Relaxed structures from a DFT study of the reaction Si-O + HF → Si-F + H-O of one molecule with one Si-O bond in amorphous SiO2 with one OH group to six Si (modelled as Si36O75H6)

They can include metastable forms, forms that only their symmetry keeps from distorting, and reference structures, such as a clean host or a free molecule. Many lattices were held, and may come from another functional. Learned potentials proposed many of the starting structures, and made any amorphous part.

A cell of the film with the gas or its products, at a minimum along the reaction's path (1 F, 7 H, 75 O and 36 Si atoms), relaxed in r2SCAN+rVV10:
119
Lattice="12.1212 -0.1404 -0.359 -0.1419 11.7578 -0.3131 -0.3611 -0.3112 11.8695" pbc="T T T"
O 7.968 0.916 -0.207
O 9.294 9.618 -0.158
O 0.441 0.027 0.044
Si 1.954 0.57 0.212
Si 7.625 4.287 0.247
O 10.516 1.38 0.302
O 7.957 5.823 0.595
O 8.811 3.281 0.671
Si 9.003 1.674 0.774
O 1.794 2.08 0.754
Si 2.247 3.62 0.781
O 2.566 11.333 0.938
O 6.29 3.745 0.959
O 3.463 7.676 1.185
Si 9.781 9.222 1.33
O 3.739 3.609 1.37
O 11.396 9.259 1.365
O 1.301 4.58 1.679
O 9.41 7.698 1.713
Si 5.112 4.19 1.95
Si 8.066 6.816 1.873
O 6.877 7.927 1.912
O 5.056 5.793 1.997
O 8.836 1.113 2.268
O 0.49 7.066 2.275
O 9.135 10.265 2.378
Si 3.999 6.91 2.499
Si 2.167 10.942 2.473
Si 0.266 8.605 2.723
O 1.662 9.415 2.673
Si 1.252 5.741 2.809
O 5.847 10.223 2.765
O 1.101 0.193 3.163
O 8.108 5.836 3.16
O 2.757 6.185 3.242
Si 6.181 8.696 3.155
Si 9.295 -0.009 3.343
O 5.397 3.623 3.416
O 3.428 11.107 3.438
O 4.784 7.92 3.486
O 5.586 1.011 3.63
Si 5.013 11.255 3.704
O 10.81 0.317 3.833
O 11.711 8.483 3.836
O 0.325 2.541 4.099
O 0.457 5.169 4.092
H 7.919 6.114 4.064
Si 0.217 0.937 4.271
O 3.322 2.318 4.296
Si 4.953 2.351 4.282
O 7.179 8.65 4.422
O 8.295 -0.037 4.617
F 8.521 2.748 4.625
H 9.385 3.145 4.63
H 8.105 0.853 4.959
H 2.907 1.822 5.015
Si 0.258 3.87 5.009
O 10.86 3.732 5.305
Si 11.202 8.664 5.346
O 5.189 10.928 5.279
O 9.611 8.984 5.421
O 0.85 0.586 5.726
H 6.075 10.881 5.664
O 5.517 2.515 5.786
Si 8.066 8.63 5.755
O 1.339 3.899 6.206
O 11.507 7.301 6.164
O 7.968 7.097 6.296
O -0.077 9.996 6.384
O 4.71 4.947 6.613
Si 0.406 11.48 6.747
Si 10.418 4.02 6.858
O 8.968 4.723 6.882
O 7.423 9.648 6.856
Si 4.887 3.38 6.989
H 5.305 5.588 7.023
O 3.406 2.76 7.331
O 11.543 5.015 7.473
Si 8.491 6.157 7.507
O 11.484 0.285 7.556
Si 1.974 3.47 7.629
Si 11.359 6.616 7.621
O 1.766 11.512 7.625
O 10.42 2.667 7.721
O 5.903 3.213 8.232
O 9.832 6.827 8.151
Si 11.591 1.713 8.309
O 0.931 2.474 8.364
O 7.263 5.991 8.529
Si 7.213 9.768 8.466
O 2.283 4.685 8.662
O 7.065 11.333 8.918
O 0.318 7.314 9.018
O 5.865 9.011 8.978
O 3.543 10.179 8.959
O 8.491 9.042 9.147
Si 2.113 10.895 9.074
H 7.293 5.343 9.254
O 0.914 9.85 9.369
Si 5.677 3.115 9.818
O 11.383 1.511 9.891
Si 4.7 9.62 9.938
O 9.882 11.027 9.915
Si 0.363 8.525 10.092
O 5.653 1.557 10.229
O 4.305 3.864 10.213
Si 2.891 4.656 10.162
O 10.963 8.616 10.213
Si 9.594 9.47 10.244
O 6.952 3.884 10.509
O 2.302 0.213 10.615
Si 6.501 0.224 10.564
O 3.113 6.159 10.68
O 5.346 10.84 10.802
O 4.052 8.549 10.936
Si 10.937 0.377 10.956
O 1.861 3.889 11.141
O 1.404 8.112 11.257
Si 2.913 7.544 11.474

A cell of the film with the gas or its products, at a minimum along the reaction's path (1 F, 7 H, 75 O and 36 Si atoms), relaxed in r2SCAN+rVV10:
119
Lattice="12.1212 -0.1404 -0.359 -0.1419 11.7578 -0.3131 -0.3611 -0.3112 11.8695" pbc="T T T"
O 7.968 0.882 -0.185
O 9.293 9.632 -0.114
O 0.433 0.018 0.036
Si 1.947 0.555 0.21
O 10.523 1.397 0.263
Si 7.607 4.272 0.279
O 8.804 3.268 0.657
O 7.961 5.792 0.685
Si 9.017 1.664 0.764
O 1.794 2.063 0.76
Si 2.224 3.61 0.762
O 2.562 11.31 0.926
O 6.297 3.725 1.03
O 3.462 7.694 1.188
O 3.727 3.628 1.323
Si 9.787 9.235 1.373
O 11.401 9.256 1.38
O 1.293 4.577 1.665
O 9.406 7.708 1.765
Si 8.064 6.829 1.916
O 6.875 7.933 1.934
Si 5.076 4.199 1.957
O 5.058 5.806 1.989
O 8.884 1.112 2.261
O 0.496 7.062 2.259
O 9.157 10.275 2.433
Si 3.998 6.921 2.496
Si 2.166 10.932 2.465
Si 0.275 8.595 2.728
O 1.671 9.404 2.685
Si 1.253 5.735 2.797
O 5.846 10.245 2.758
O 1.098 0.18 3.142
O 2.76 6.179 3.228
Si 6.171 8.72 3.163
O 8.085 5.895 3.271
Si 9.331 0.02 3.362
O 5.287 3.658 3.444
O 3.431 11.113 3.423
O 4.779 7.934 3.487
O 5.586 1.038 3.637
H 8.143 4.219 3.711
Si 5.01 11.277 3.695
O 11.714 8.456 3.837
O 10.842 0.322 3.863
F 8.153 3.317 4.012
O 0.387 2.543 4.078
O 0.461 5.171 4.079
H 7.988 6.303 4.147
Si 0.251 0.948 4.265
Si 4.926 2.36 4.31
O 3.302 2.262 4.354
O 7.177 8.694 4.424
O 8.305 0.061 4.619
H 7.945 0.938 4.817
Si 0.282 3.867 5
H 2.905 1.77 5.086
O 10.918 3.693 5.301
Si 11.208 8.662 5.345
O 5.189 10.949 5.271
O 9.617 9.004 5.411
O 0.905 0.58 5.71
Si 8.076 8.642 5.75
H 6.073 10.934 5.662
O 5.525 2.534 5.8
O 1.396 3.927 6.173
O 7.985 7.079 6.213
O 11.492 7.304 6.173
O -0.059 9.996 6.362
O 4.75 4.96 6.677
Si 0.418 11.482 6.726
Si 10.409 3.991 6.801
O 8.956 4.701 6.806
O 7.443 9.622 6.883
Si 4.899 3.383 7.019
H 5.365 5.571 7.106
O 3.416 2.767 7.352
Si 8.477 6.127 7.434
O 11.479 0.292 7.503
O 11.51 5 7.465
Si 1.976 3.483 7.611
Si 11.328 6.595 7.618
O 1.759 11.506 7.632
O 10.387 2.662 7.712
O 9.789 6.807 8.121
Si 11.577 1.716 8.268
O 0.912 2.486 8.316
O 5.912 3.183 8.263
O 7.215 5.97 8.423
Si 7.21 9.749 8.489
O 2.271 4.692 8.658
O 7.058 11.316 8.934
O 0.275 7.296 9.028
O 5.85 8.997 8.974
O 3.525 10.16 8.96
Si 2.096 10.878 9.076
H 7.246 5.355 9.175
O 8.468 9.017 9.201
O 0.894 9.834 9.368
Si 5.659 3.103 9.845
O 11.395 1.483 9.851
Si 4.686 9.604 9.935
O 9.873 11.011 9.916
Si 0.342 8.509 10.096
O 4.273 3.833 10.217
Si 2.864 4.637 10.161
O 10.949 8.602 10.24
O 5.66 1.549 10.271
Si 9.582 9.462 10.278
O 6.904 3.912 10.549
O 2.295 0.198 10.613
Si 6.498 0.204 10.584
O 3.097 6.127 10.71
O 5.333 10.82 10.806
Si 10.939 0.369 10.928
O 4.045 8.521 10.924
O 1.817 3.86 11.116
O 1.394 8.097 11.251
Si 2.901 7.53 11.475

A cell of the film after the reaction (1 F, 7 H, 75 O and 36 Si atoms), relaxed in r2SCAN+rVV10:
119
Lattice="12.1212 -0.1404 -0.359 -0.1419 11.7578 -0.3131 -0.3611 -0.3112 11.8695" pbc="T T T"
O 9.315 9.586 -0.175
O 0.281 11.731 -0.176
O 7.938 0.838 -0.113
Si 1.948 0.499 0.226
Si 7.635 4.324 0.241
O 10.489 1.331 0.306
O 8.816 3.28 0.59
O 7.999 5.847 0.624
O 1.855 2.031 0.738
Si 8.989 1.678 0.78
Si 2.262 3.586 0.769
O 6.329 3.772 1
O 2.586 11.282 0.952
O 3.453 7.729 1.133
O 3.759 3.628 1.344
Si 9.795 9.266 1.332
O 11.411 9.277 1.368
O 1.313 4.547 1.675
O 9.402 7.762 1.778
Si 5.116 4.236 1.938
O 5.065 5.843 1.936
Si 8.063 6.865 1.889
O 6.875 7.982 1.881
O 0.488 7.064 2.237
O 8.848 1.247 2.329
O 9.168 10.379 2.328
Si 4.009 6.963 2.434
Si 2.186 10.912 2.489
Si 0.264 8.598 2.721
O 1.673 9.391 2.703
O 5.857 10.298 2.731
Si 1.285 5.757 2.755
Si 6.17 8.763 3.114
O 1.12 0.172 3.168
O 8.065 5.899 3.189
O 2.784 6.211 3.176
Si 9.327 0.075 3.352
O 5.355 3.703 3.428
O 4.77 7.986 3.424
O 3.437 11.109 3.46
O 5.544 1.083 3.588
Si 5.023 11.319 3.685
O 10.84 0.441 3.822
O 11.698 8.462 3.825
O 0.436 2.571 4.056
O 0.537 5.212 4.084
H 7.875 6.2 4.087
Si 0.274 0.967 4.26
O 3.298 2.364 4.326
Si 4.93 2.412 4.278
O 7.141 8.725 4.395
H 10.327 3.121 4.548
O 8.371 0.029 4.657
Si 0.39 3.898 4.965
H 2.921 1.861 5.063
O 10.88 3.69 5.119
H 8.438 0.799 5.251
Si 11.158 8.671 5.325
O 5.237 11.017 5.259
O 9.565 8.979 5.365
H 6.129 11.007 5.63
O 0.861 0.637 5.734
Si 8.021 8.666 5.731
O 5.513 2.565 5.774
F 9.106 2.551 5.935
O 1.344 3.922 6.233
O 11.46 7.331 6.159
O 7.861 7.137 6.259
O -0.171 10.06 6.321
Si 10.011 3.756 6.736
O 4.739 4.974 6.712
Si 0.336 11.52 6.735
O 7.434 9.705 6.845
O 8.696 4.715 6.856
Si 4.898 3.39 7.013
O 11.23 4.902 7.136
H 5.344 5.582 7.161
O 3.407 2.771 7.333
O 11.423 0.367 7.517
Si 8.346 6.169 7.471
Si 11.207 6.462 7.506
O 1.675 11.485 7.635
Si 1.972 3.463 7.655
O 10.4 2.747 7.96
O 9.717 6.781 8.093
O 5.917 3.156 8.243
Si 11.579 1.748 8.367
O 0.932 2.467 8.375
O 7.107 6.084 8.504
Si 7.216 9.782 8.457
O 2.265 4.689 8.674
O 5.855 9.029 8.934
O 3.525 10.171 8.873
O 0.178 7.077 8.965
Si 2.05 10.785 9.035
O 7.091 11.335 8.959
O 8.477 9.026 9.135
H 7.154 5.467 9.253
O 0.916 9.648 9.252
Si 5.688 3.103 9.828
O 11.473 1.435 9.944
Si 4.668 9.622 9.871
O 9.92 10.977 9.906
Si 0.313 8.337 9.979
O 4.279 3.787 10.194
Si 2.892 4.62 10.165
O 10.946 8.53 10.153
Si 9.604 9.42 10.218
O 5.71 1.565 10.291
O 6.912 3.956 10.514
O 2.227 0.062 10.608
Si 6.504 0.198 10.604
O 3.192 6.099 10.701
O 3.993 8.545 10.845
O 5.298 10.828 10.77
Si 10.949 0.32 10.985
O 1.845 3.865 11.135
O 1.36 7.952 11.153
Si 2.899 7.511 11.413

A cell of the film with the gas or its products, at a minimum along the reaction's path (1 F, 7 H, 75 O and 36 Si atoms), relaxed in r2SCAN+rVV10:
119
Lattice="11.6697 0.0801 -0.1627 0.0801 11.7104 -0.3259 -0.1618 -0.3244 12.2447" pbc="T T T"
O 9.533 11.729 -0.348
O 7.949 6.877 -0.117
F 9.769 9.113 -0.121
O 2.107 2.75 -0.025
Si 1.924 4.346 0.169
O 1.595 8.487 0.154
Si 1.688 1.234 0.278
O 0.105 1.086 0.38
Si 5.315 2.558 0.498
O 9.542 2.557 0.605
O 4.792 1.029 0.749
O 6.912 2.594 0.693
H 9.265 9.206 0.685
Si 10.291 1.125 0.818
Si 8.224 6.971 1.462
O 4.622 3.513 1.589
O 2.349 0.71 1.671
O 2.196 4.656 1.745
Si 1.27 8.557 1.747
O 9.642 6.248 1.784
O 4.289 10.583 1.86
Si 3.914 0.437 1.998
O 8.452 8.528 2.011
O 0.294 9.818 2.027
O 0.507 7.162 2.107
O 6.966 6.334 2.26
O 10.341 0.776 2.395
Si 3.619 4.435 2.464
O 5.244 8.294 2.642
O 2.625 8.692 2.629
O 4.345 5.848 2.655
Si 10.899 6.678 2.741
H 0.465 10.438 2.751
Si 4.07 9.369 2.906
Si 5.597 6.766 3.025
O 4.302 1.194 3.35
O 11.291 5.389 3.606
Si 9.015 8.754 3.56
O 10.365 7.879 3.707
Si 10.75 1.243 3.881
O 11.103 2.816 3.894
O 3.353 3.669 3.856
O 9.268 10.287 3.923
O 4.197 9.895 4.441
O 0.422 0.327 4.493
Si 3.842 2.258 4.462
Si 10.764 4.231 4.581
O 5.826 6.621 4.623
O 7.917 8.168 4.559
O 7.067 -0.051 4.942
O 9.554 0.986 4.943
O 9.166 4.339 4.919
Si 8.694 11.411 4.96
O 2.623 1.644 5.309
O 5.168 2.495 5.33
Si 6.984 7.305 5.526
H 6.36 0.064 5.591
Si 1.473 0.595 5.717
O 2.236 10.897 5.824
Si 3.772 10.363 5.931
O 11.533 4.385 5.997
Si 8.358 4.649 6.299
O 7.807 6.156 6.278
O 8.887 10.973 6.515
O 7.165 3.612 6.566
O 6.376 8.318 6.598
Si 5.604 3.234 6.684
O 4.623 -0.098 6.781
O 4.679 4.552 6.844
O 0.672 1.269 6.927
O 3.969 9.17 7.012
O 9.399 4.583 7.548
Si 11.027 4.565 7.525
Si 5.205 8.351 7.702
O 11.109 10.275 7.724
O 2.45 5.748 7.762
O 1.096 8.108 7.826
Si 9.806 11.236 7.821
O 5.383 2.178 7.891
Si 4.023 5.443 8.019
O 10.158 1.09 8.144
O 4.743 6.872 8.107
Si 4.785 0.717 8.207
O 11.566 5.933 8.154
Si -0.035 1.656 8.32
O 11.555 3.32 8.382
Si 1.302 6.63 8.475
Si 0.658 9.446 8.636
O 1.943 10.421 8.724
O 3.366 0.831 8.98
O 5.832 9.029 9.011
H 8.241 5.555 9.111
O 5.813 -0.078 9.15
O 9.057 10.952 9.214
O 4.211 4.556 9.342
O 0.815 1.075 9.545
O 7.432 5.82 9.574
Si 2.118 0.141 9.742
Si 5.829 10.384 9.875
O 1.632 6.857 10.057
O 0.227 9.05 10.158
O 4.462 10.315 10.714
O 7.987 1.394 10.778
O 7.108 10.591 10.845
Si 8.337 -0.201 10.914
Si 4.391 4.339 10.917
Si 0.675 7.751 11.033
Si 7.223 5.4 11.117
O 11.053 6.879 11.168
O 2.195 0.015 11.35
O 4.77 2.778 11.256
O 8.013 4.009 11.412
O 5.636 5.25 11.43
H 4.314 11.008 11.373
H 10.273 7.331 11.54
O 3.008 4.732 11.639
H -0.102 5.28 11.779
O 0.301 4.396 11.925
Si 8.041 2.504 11.975

A cell of the film with the gas or its products, at a minimum along the reaction's path (1 F, 7 H, 75 O and 36 Si atoms), relaxed in r2SCAN+rVV10:
119
Lattice="11.6697 0.0801 -0.1627 0.0801 11.7104 -0.3259 -0.1618 -0.3244 12.2447" pbc="T T T"
O 9.543 11.637 -0.342
Si 8.232 2.802 -0.19
O 7.966 6.931 -0.191
O 2.006 2.782 -0.034
Si 1.906 4.381 0.191
O 1.776 8.448 0.231
O 0.126 0.973 0.331
Si 1.699 1.24 0.258
Si 5.341 2.546 0.557
O 9.584 2.475 0.641
O 4.848 1.019 0.822
Si 10.326 1.03 0.815
O 6.935 2.626 0.772
Si 8.25 7.03 1.422
O 2.372 0.728 1.643
O 4.604 3.496 1.624
O 9.657 6.278 1.726
O 2.183 4.654 1.77
Si 1.34 8.537 1.802
O 4.271 10.589 1.921
Si 3.923 0.445 2.035
O 8.434 8.549 1.992
O 0.356 9.809 1.977
O 6.967 6.341 2.146
O 0.555 7.154 2.149
O 10.425 0.728 2.4
Si 3.612 4.444 2.482
O 4.353 5.858 2.62
Si 10.896 6.695 2.718
O 5.265 8.298 2.65
H 0.464 10.436 2.705
O 2.647 8.69 2.752
Si 5.626 6.757 2.972
Si 4.102 9.37 2.968
O 4.236 1.201 3.411
Si 9.004 8.781 3.517
O 11.253 5.391 3.579
O 10.35 7.893 3.677
Si 10.806 1.236 3.882
O 11.141 2.816 3.89
O 3.341 3.705 3.887
O 9.274 10.307 3.905
O 0.487 0.343 4.506
Si 3.823 2.297 4.51
O 7.911 8.219 4.547
O 4.282 9.885 4.502
Si 10.774 4.229 4.569
O 5.899 6.561 4.558
O 9.613 0.984 4.948
O 9.178 4.293 4.922
O 7.108 0.031 4.975
Si 8.731 11.424 4.961
O 2.622 1.714 5.41
O 5.161 2.549 5.355
Si 7.006 7.297 5.484
H 6.403 0.052 5.635
Si 1.502 0.608 5.758
O 2.296 10.918 5.832
O 11.544 4.428 5.984
Si 3.823 10.373 5.975
O 7.867 6.175 6.237
Si 8.379 4.658 6.29
O 8.922 10.96 6.511
O 7.176 3.644 6.587
O 6.338 8.256 6.565
Si 5.615 3.273 6.712
O 4.676 -0.09 6.831
O 4.708 4.603 6.901
O 0.647 1.207 6.971
O 3.989 9.188 7.071
O 9.414 4.608 7.548
Si 11.042 4.588 7.517
Si 5.238 8.358 7.73
O 2.475 5.782 7.832
O 11.08 10.273 7.841
O 5.413 2.205 7.914
O 1.098 8.133 7.911
Si 9.771 11.233 7.861
Si 4.048 5.473 8.09
Si 4.77 0.766 8.238
O 10.122 1.091 8.187
O 11.585 5.936 8.189
O 4.761 6.906 8.223
Si -0.072 1.655 8.34
O 11.55 3.323 8.356
Si 1.312 6.648 8.541
Si 0.68 9.487 8.703
O 1.943 10.494 8.698
O 3.302 0.94 8.907
O 5.953 9.087 8.969
H 8.239 5.417 9.101
O 8.949 10.969 9.214
O 5.688 -0.015 9.293
O 4.233 4.551 9.393
O 0.766 1.11 9.596
O 7.448 5.704 9.584
Si 2.102 0.219 9.71
Si 5.778 10.374 9.925
O 1.63 6.861 10.124
O 0.36 9.133 10.263
F 8.9 8.324 10.503
O 4.404 10.086 10.701
O 7.971 1.375 10.859
O 7.035 10.609 10.918
Si 8.291 -0.232 10.959
Si 4.406 4.312 10.965
H 10.252 7.508 11.029
H 8.304 7.805 11.046
Si 7.245 5.339 11.14
Si 0.772 7.819 11.132
H 3.935 10.763 11.209
O 2.29 0.079 11.316
O 4.783 2.752 11.308
O 11.073 7.134 11.415
O 8.078 4.001 11.517
O 5.668 5.207 11.48
O 3.028 4.722 11.681
O 0.308 4.516 11.934
H -0.098 5.404 11.899

A cell of the film with the gas or its products, at a minimum along the reaction's path (1 F, 7 H, 75 O and 36 Si atoms), relaxed in r2SCAN+rVV10:
119
Lattice="11.6697 0.0801 -0.1627 0.0801 11.7104 -0.3259 -0.1618 -0.3244 12.2447" pbc="T T T"
O 9.513 11.471 -0.197
O 0.488 4.873 -0.114
O 1.676 8.442 0.061
O 1.973 2.809 0.185
O 0.057 0.969 0.339
Si 1.635 1.249 0.331
Si 1.954 4.423 0.314
Si 5.264 2.501 0.51
F 8.297 8.744 0.456
O 9.482 2.352 0.622
O 6.861 2.505 0.691
O 4.723 0.996 0.809
Si 8.24 7.183 0.76
Si 10.276 0.949 0.864
O 6.89 6.713 1.5
O 4.636 3.497 1.598
O 9.553 6.731 1.564
Si 1.29 8.584 1.643
O 2.259 0.698 1.725
O 2.361 4.838 1.837
O 0.36 9.903 1.779
O 4.221 10.596 1.894
O 0.484 7.231 2.026
Si 3.823 0.442 2.051
H 8.121 9.63 2.232
O 10.369 0.69 2.459
Si 3.784 4.51 2.524
Si 10.79 6.889 2.597
O 2.587 8.687 2.608
H 0.385 10.453 2.573
O 4.679 5.82 2.729
Si 5.873 6.901 2.739
O 5.204 8.351 2.652
Si 4.015 9.374 2.931
O 8.055 9.01 2.968
O 11.007 5.484 3.347
O 4.17 1.195 3.418
O 11.067 2.923 3.704
O 10.46 8.044 3.682
Si 10.786 1.341 3.879
O 3.465 3.749 3.913
O 6.687 6.704 4.111
Si 9.191 8.931 4.12
Si 10.66 4.326 4.389
O 0.474 0.483 4.513
Si 3.821 2.303 4.527
O 4.121 9.891 4.464
O 9.697 10.4 4.531
O 9.079 4.369 4.812
O 7.272 -0.064 4.956
O 9.625 1.213 5.008
O 2.592 1.801 5.443
O 5.174 2.417 5.377
O 8.477 8.224 5.38
Si 8.778 -0.082 5.518
H 6.486 0.123 5.486
Si 7.195 7.264 5.528
Si 1.47 0.691 5.782
O 11.49 4.511 5.777
O 2.247 10.996 5.863
Si 3.75 10.38 5.957
Si 8.323 4.558 6.236
O 6.039 8.068 6.284
O 7.623 5.988 6.394
O 7.22 3.438 6.518
Si 5.647 3.164 6.716
O 4.678 -0.141 6.798
O 8.867 11.46 6.799
O 4.73 4.5 6.872
O 0.584 1.245 6.995
O 3.88 9.173 7.04
Si 11.052 4.646 7.333
O 9.434 4.507 7.429
Si 5.112 8.246 7.584
O 2.402 5.737 7.67
O 11.123 10.349 7.668
O 1.167 8.208 7.778
O 5.485 2.12 7.939
O 11.506 6.068 7.93
Si 3.962 5.374 8.002
Si 9.908 11.372 8.027
Si 4.926 0.64 8.228
O 4.641 6.823 8.16
Si 0.099 1.8 8.427
O 0.009 3.399 8.396
Si 1.278 6.685 8.355
O 10.36 1.174 8.61
Si 0.68 9.535 8.589
O 1.886 10.588 8.748
H 8.14 5.038 8.753
O 5.939 8.928 8.786
O 5.972 -0.192 9.12
O 3.562 0.762 9.068
O 7.286 5.2 9.188
O 4.03 4.444 9.31
O 9.234 10.803 9.367
O 1.143 1.427 9.578
Si 2.23 0.253 9.796
Si 5.905 10.211 9.76
O 1.527 6.827 9.963
O 0.235 9.082 10.094
O 4.497 10.152 10.549
Si 8.441 11.235 10.7
Si 7.24 5.037 10.79
H 10.199 7.022 10.79
O 7.148 10.27 10.795
O 7.913 1.079 10.872
Si 4.336 4.229 10.869
Si 0.669 7.787 10.971
O 8.004 3.681 11.228
O 5.68 5.065 11.248
O 4.671 2.67 11.262
O 10.995 7.095 11.333
H 4.355 10.74 11.304
O 2.244 0.097 11.404
O 8.061 6.231 11.517
O 3.02 4.697 11.666
Si 7.994 2.268 11.969
H -0.044 5.446 12.044

A cell of the film after the reaction (1 F, 7 H, 75 O and 36 Si atoms), relaxed in r2SCAN+rVV10:
119
Lattice="11.6697 0.0801 -0.1627 0.0801 11.7104 -0.3259 -0.1618 -0.3244 12.2447" pbc="T T T"
O 9.509 11.476 -0.191
O 0.484 4.872 -0.086
O 1.666 8.44 0.061
O 1.971 2.804 0.192
Si 1.951 4.417 0.335
O 0.049 0.978 0.388
Si 1.627 1.248 0.363
Si 5.254 2.486 0.504
F 8.283 8.745 0.482
O 9.468 2.355 0.632
O 6.85 2.486 0.69
O 4.716 0.976 0.794
Si 8.22 7.18 0.763
Si 10.259 0.953 0.886
O 6.872 6.713 1.509
O 4.631 3.473 1.602
O 9.535 6.712 1.555
Si 1.273 8.58 1.64
O 2.267 0.714 1.759
O 0.344 9.902 1.766
O 2.361 4.811 1.864
O 4.21 10.576 1.89
O 0.469 7.223 2.019
Si 3.832 0.426 2.05
H 8.012 9.632 2.264
O 10.334 0.698 2.485
Si 3.79 4.483 2.539
Si 10.767 6.901 2.588
O 2.561 8.684 2.615
H 0.326 10.42 2.581
O 4.68 5.795 2.741
O 5.172 8.331 2.678
Si 5.859 6.891 2.755
Si 3.991 9.367 2.942
O 7.974 9.006 2.997
O 4.232 1.174 3.409
O 10.976 5.518 3.379
O 10.428 8.097 3.623
O 11.049 2.944 3.698
Si 10.777 1.362 3.892
O 3.499 3.714 3.932
O 6.675 6.69 4.126
Si 9.148 8.94 4.111
Si 10.641 4.339 4.402
O 0.462 0.502 4.521
Si 3.855 2.261 4.529
O 4.088 9.902 4.468
O 9.624 10.417 4.521
O 9.061 4.367 4.832
O 7.251 0 4.958
O 9.638 1.242 5.045
H 6.611 0.707 5.125
O 2.625 1.747 5.43
O 5.217 2.364 5.385
O 8.496 8.183 5.377
Si 8.756 -0.044 5.52
Si 7.192 7.254 5.538
Si 1.468 0.677 5.786
O 11.477 4.507 5.788
O 2.197 10.958 5.866
Si 3.713 10.365 5.97
Si 8.311 4.553 6.259
O 6.056 8.087 6.291
O 7.594 5.975 6.414
O 7.217 3.421 6.544
Si 5.644 3.136 6.737
O 4.588 -0.143 6.847
O 8.861 11.46 6.798
O 4.703 4.457 6.867
O 0.618 1.275 7.003
O 3.861 9.138 7.028
Si 11.047 4.649 7.345
O 9.428 4.511 7.446
Si 5.106 8.234 7.579
O 2.395 5.734 7.67
O 11.134 10.363 7.665
O 1.172 8.212 7.787
O 11.501 6.077 7.93
O 5.47 2.103 7.96
Si 3.952 5.356 7.995
Si 9.911 11.38 8.018
O 4.655 6.793 8.129
Si 4.899 0.625 8.257
Si 0.105 1.809 8.433
O 0.012 3.409 8.413
Si 1.276 6.687 8.358
O 10.357 1.188 8.584
Si 0.683 9.54 8.593
H 8.138 5.028 8.766
O 5.905 8.909 8.803
O 1.895 10.587 8.765
O 6.042 11.5 8.8
O 3.565 0.776 9.144
O 7.279 5.187 9.192
O 4.014 4.441 9.315
O 9.254 10.817 9.368
O 1.125 1.417 9.599
Si 2.219 0.251 9.83
Si 5.902 10.197 9.77
O 1.522 6.824 9.966
O 0.225 9.08 10.092
O 4.511 10.152 10.59
Si 8.447 11.235 10.697
Si 7.225 5.037 10.795
H 10.191 7.017 10.79
O 7.165 10.256 10.783
O 7.912 1.079 10.87
Si 4.322 4.228 10.874
Si 0.661 7.785 10.97
O 7.99 3.685 11.244
O 5.666 5.066 11.249
O 4.661 2.669 11.263
O 10.988 7.089 11.331
H 4.392 10.76 11.334
O 2.213 0.079 11.436
O 8.036 6.24 11.516
O 3.014 4.696 11.684
Si 7.985 2.265 11.972
H -0.044 5.445 12.064

A cell of the film with the gas or its products, at a minimum along the reaction's path (1 F, 7 H, 75 O and 36 Si atoms), relaxed in r2SCAN+rVV10:
119
Lattice="11.6697 0.0801 -0.1627 0.0801 11.7104 -0.3259 -0.1618 -0.3244 12.2447" pbc="T T T"
O 9.511 11.691 -0.392
O 7.95 6.918 -0.222
H 5.098 7.029 -0.234
O 2.003 2.75 0.006
F 4.695 7.81 0.118
O 1.602 8.562 0.139
Si 1.941 4.349 0.167
Si 1.688 1.196 0.285
O 0.109 0.998 0.39
Si 5.35 2.553 0.464
O 9.606 2.555 0.47
O 4.827 1.028 0.705
O 6.949 2.601 0.666
Si 10.274 1.081 0.777
Si 8.263 7.069 1.356
O 4.637 3.535 1.515
O 2.397 0.691 1.652
O 2.254 4.722 1.706
O 9.684 6.322 1.666
Si 1.322 8.585 1.735
O 4.364 10.573 1.827
Si 3.969 0.421 1.965
O 8.433 8.576 1.966
O 0.373 9.867 2.031
O 7.001 6.372 2.12
O 0.566 7.185 2.105
O 10.262 0.821 2.366
Si 3.677 4.471 2.426
O 4.416 5.869 2.617
O 2.694 8.681 2.596
Si 10.906 6.739 2.678
O 5.325 8.322 2.811
H 0.439 10.381 2.847
Si 4.12 9.379 2.899
Si 5.689 6.765 2.99
O 4.357 1.217 3.295
Si 9.005 8.802 3.484
O 11.235 5.432 3.556
O 10.373 7.945 3.629
O 3.384 3.682 3.794
Si 10.675 1.289 3.853
O 11.026 2.865 3.854
O 9.253 10.334 3.878
Si 3.848 2.262 4.402
O 4.153 9.998 4.404
O 0.345 0.376 4.477
Si 10.707 4.287 4.545
O 7.963 8.201 4.546
O 6.004 6.471 4.557
O 7.021 -0.071 4.922
O 9.478 1.038 4.912
O 9.113 4.41 4.897
Si 8.658 11.43 4.923
O 2.593 1.648 5.192
O 5.144 2.502 5.311
Si 7.033 7.31 5.485
H 6.321 0.083 5.569
Si 1.434 0.639 5.665
O 2.176 10.94 5.793
Si 3.719 10.422 5.895
O 11.488 4.423 5.961
Si 8.328 4.707 6.295
O 7.874 6.25 6.354
O 7.089 3.72 6.531
O 6.274 8.316 6.464
O 8.881 11 6.478
Si 5.547 3.283 6.651
O 4.562 -0.037 6.752
O 4.565 4.565 6.789
O 0.694 1.351 6.894
O 3.913 9.219 6.963
O 9.366 4.537 7.534
Si 10.99 4.584 7.496
Si 5.15 8.372 7.61
O 11.114 10.3 7.681
O 2.377 5.734 7.844
Si 9.81 11.258 7.774
O 5.364 2.227 7.867
O 1.086 8.122 7.857
Si 3.966 5.465 7.988
O 4.669 6.902 8.036
O 10.169 1.112 8.103
O 11.485 5.965 8.133
Si 4.767 0.763 8.175
Si -0.03 1.691 8.288
O 11.551 3.356 8.368
Si 1.225 6.644 8.522
Si 0.648 9.48 8.63
O 1.933 10.46 8.694
O 5.831 9.046 8.898
O 3.362 0.883 8.973
H 8.163 5.667 9.033
O 5.81 -0.053 9.083
O 9.063 10.967 9.167
O 4.263 4.573 9.295
O 0.813 1.114 9.524
O 7.324 5.774 9.505
Si 2.117 0.173 9.717
Si 5.813 10.387 9.785
O 1.487 6.862 10.109
O 0.202 9.129 10.155
O 4.431 10.322 10.596
O 7.967 1.383 10.733
O 7.085 10.58 10.767
Si 8.317 -0.217 10.863
Si 4.391 4.305 10.857
Si 7.221 5.415 11.069
Si 0.579 7.836 11.075
O 4.807 2.765 11.211
O 2.206 0.045 11.324
O 10.853 7.203 11.318
H 4.298 10.958 11.31
O 8.012 4.019 11.369
O 5.612 5.259 11.42
O 2.975 4.676 11.534
H 10.978 6.308 11.677
Si 8.05 2.502 11.914
H 11.259 3.996 11.861
O 0.308 4.564 11.974
